Relaxed surfaces of Ra2Pb (Fm-3m)

Miller indices refer to the conventional cell with roughly a = 8.7 Å. A slab's termination, or an adsorbate's site, needn't be the most stable one. Unless it was free, the lattice is the bulk crystal's, which may come from another functional.

A (111) slab (3 Pb and 6 Ra atoms), relaxed in r2SCAN:
9
Lattice="6.1731 0 0 -3.0866 5.3461 0 0 0 28.5208" pbc="T T F"
Ra 3.087 1.782 7.892
Pb 0 0 9.178
Ra 0 3.564 10.484
Ra 0 0 12.994
Pb 0 3.564 14.26
Ra 3.087 1.782 15.527
Ra 0 3.564 18.037
Pb 3.087 1.782 19.343
Ra 0 0 20.629

A (110) slab (10 Pb and 20 Ra atoms), relaxed in r2SCAN:
30
Lattice="6.1731 0 0 0 17.4602 0 0 0 31.3528" pbc="T T F"
Ra 3.087 15.421 8.032
Pb 0 0.109 8.24
Ra 3.087 2.25 8.181
Ra 0 11.132 10.767
Ra 0 6.376 10.911
Pb 3.087 13.208 10.989
Pb 3.087 4.323 11.247
Ra 0 15.387 11.193
Ra 0 2.152 11.326
Pb 0 8.734 13.793
Ra 3.087 10.945 13.886
Ra 3.087 6.59 14.122
Ra 3.087 15.359 14.137
Pb 0 0.049 14.347
Ra 3.087 2.219 14.398
Ra 0 10.876 16.955
Pb 3.087 13.046 17.006
Ra 0 6.505 17.231
Ra 0 15.196 17.216
Ra 0 2.151 17.467
Pb 3.087 4.361 17.56
Ra 3.087 10.943 20.027
Pb 0 8.773 20.106
Ra 3.087 15.168 20.16
Ra 3.087 6.719 20.441
Pb 0 17.348 20.364
Ra 3.087 1.963 20.586
Pb 3.087 12.986 23.113
Ra 0 10.845 23.172
Ra 0 15.135 23.321

A (331) slab (8 Pb and 16 Ra atoms), relaxed in r2SCAN:
24
Lattice="6.1731 0 0 3.0866 13.454 0 0 0 30.9412" pbc="T T F"
Ra 3.087 2.362 7.991
Pb 6.173 0.246 8.595
Ra 6.173 11.679 8.918
Ra 6.173 6.977 9.867
Pb 3.087 4.996 10.522
Ra 6.173 2.871 11.119
Ra 3.087 12.082 11.969
Pb 6.173 9.916 12.296
Ra 3.087 7.814 12.886
Ra 3.087 3.519 14.003
Pb 6.173 1.375 14.567
Ra 6.173 12.728 15.02
Ra 6.173 8.515 15.921
Pb 3.087 6.414 16.374
Ra 6.173 4.27 16.939
Ra 3.087 13.429 18.055
Pb 6.173 11.327 18.645
Ra 3.086 9.161 18.972
Ra 3.087 4.918 19.822
Pb 6.173 2.793 20.419
Ra 3.087 0.812 21.075
Ra 6.173 9.564 22.023
Pb 3.086 7.543 22.346
Ra 6.173 5.427 22.951

A (211) slab (9 Pb and 18 Ra atoms), relaxed in r2SCAN:
27
Lattice="6.1731 0 0 0 15.121 0 0 0 30.1762" pbc="T T F"
Ra 3.087 1.201 7.962
Ra 3.087 8.173 7.987
Pb 3.087 4.771 8.431
Ra 0 11.515 9.511
Pb 0 0.038 9.775
Ra 0 3.857 9.798
Pb 3.087 10.071 11.192
Ra 3.087 13.929 11.513
Ra 3.087 6.167 11.818
Ra 0 8.811 13.118
Ra 0 1.32 13.334
Pb 0 5.051 13.565
Ra 3.087 11.363 14.867
Pb 3.087 0 15.088
Ra 3.087 3.758 15.309
Pb 0 10.07 16.611
Ra 0 13.801 16.842
Ra 0 6.31 17.058
Ra 3.087 8.954 18.359
Ra 3.087 1.192 18.664
Pb 3.087 5.05 18.984
Ra 0 11.264 20.378
Pb 0 15.083 20.402
Ra 0 3.606 20.666
Pb 3.087 10.35 21.745
Ra 3.087 6.948 22.19
Ra 3.087 13.92 22.215
